Relaxed surfaces of AlTaO4 (C2/m)

Miller indices refer to the conventional cell with roughly a = 12.1 Å, b = 3.8 Å, c = 6.5 Å, beta = 107.7°. A slab's termination, or an adsorbate's site, needn't be the most stable one. Unless it was free, the lattice is the bulk crystal's, which may come from another functional.

A (010) slab (12 Al, 48 O and 12 Ta atoms), relaxed in r2SCAN:
72
Lattice="6.4567 0 0 -2.7704 11.5573 0 0 0 24.3462" pbc="T T F"
O 4.249 0.686 7.136
O -0.563 10.871 7.136
O 0.379 1.593 7.242
O 3.307 9.965 7.242
O -0.693 3.955 7.411
O 4.38 7.602 7.411
Ta 2.141 1.23 7.594
Al 5.134 2.265 7.581
O 3.23 2.842 7.581
O 0.456 8.715 7.581
Al -1.448 9.293 7.581
Ta 1.546 10.328 7.594
Ta -0.313 4.506 9.134
Ta 4 7.051 9.134
O 3.981 5.126 9.245
O -0.295 6.431 9.245
O 1.45 4.017 9.291
O 2.237 7.54 9.291
O 2.246 1.193 9.406
O 5.001 2.62 9.379
Al 3.165 3.541 9.353
Al 0.521 8.016 9.353
O -1.314 8.938 9.379
O 1.441 10.365 9.406
O -0.623 4.106 11.119
O 4.309 7.451 11.119
Al 5.133 2.314 11.239
O 3.243 2.968 11.173
O 0.444 8.589 11.173
Al -1.447 9.244 11.239
O 0.338 1.607 11.349
O 3.348 9.95 11.349
O 4.304 0.691 11.429
Ta 2.09 1.186 11.405
Ta 1.597 10.371 11.405
O -0.618 10.867 11.429
Ta -0.247 4.593 12.942
O 3.995 5.088 12.918
O -0.309 6.469 12.918
Ta 3.933 6.965 12.942
O 1.505 4.172 12.998
O 2.181 7.386 12.998
Al 3.166 3.465 13.108
Al 0.52 8.092 13.108
O 2.466 1.673 13.227
O 5.057 2.81 13.173
O -1.371 8.747 13.173
O 1.22 9.884 13.227
O -0.402 4.586 14.94
O 4.089 6.971 14.94
Al 5.135 2.237 14.993
O 3.299 3.159 14.967
O 0.387 8.398 14.967
Al -1.448 9.32 14.993
O 4.318 0.653 15.101
O 0.394 1.761 15.055
O 3.293 9.796 15.055
O -0.632 10.905 15.101
Ta 2.156 1.273 15.212
Ta 1.53 10.285 15.212
O 5.07 2.937 16.765
Al 3.166 3.514 16.766
Ta -0.298 4.549 16.752
Ta 3.984 7.008 16.752
Al 0.52 8.043 16.766
O -1.383 8.621 16.765
O 2.536 1.823 16.935
O 1.15 9.734 16.935
O 1.464 4.186 17.105
O 2.222 7.371 17.105
O 4.05 5.092 17.211
O -0.364 6.465 17.211
